Relaxed structures: bilayer As2S3 (group 2)

The layers stand free in vacuum.

One layer alone (4 As and 6 S atoms), relaxed in r2SCAN+rVV10:
10
Lattice="5.7968 0.0013 0 -5.7735 8.7488 0 0 0 21.6" pbc="T T F"
S 2.441 0.659 12.008
S -1.902 5.043 12.036
As 1.861 4.156 12.493
As -1.302 8.521 12.478
S -0.47 1.736 13.237
S 1.013 6.11 13.289
As 1.522 1.056 14.045
As -0.993 5.446 14.078
S 2.174 3.173 14.514
S -1.622 7.576 14.518
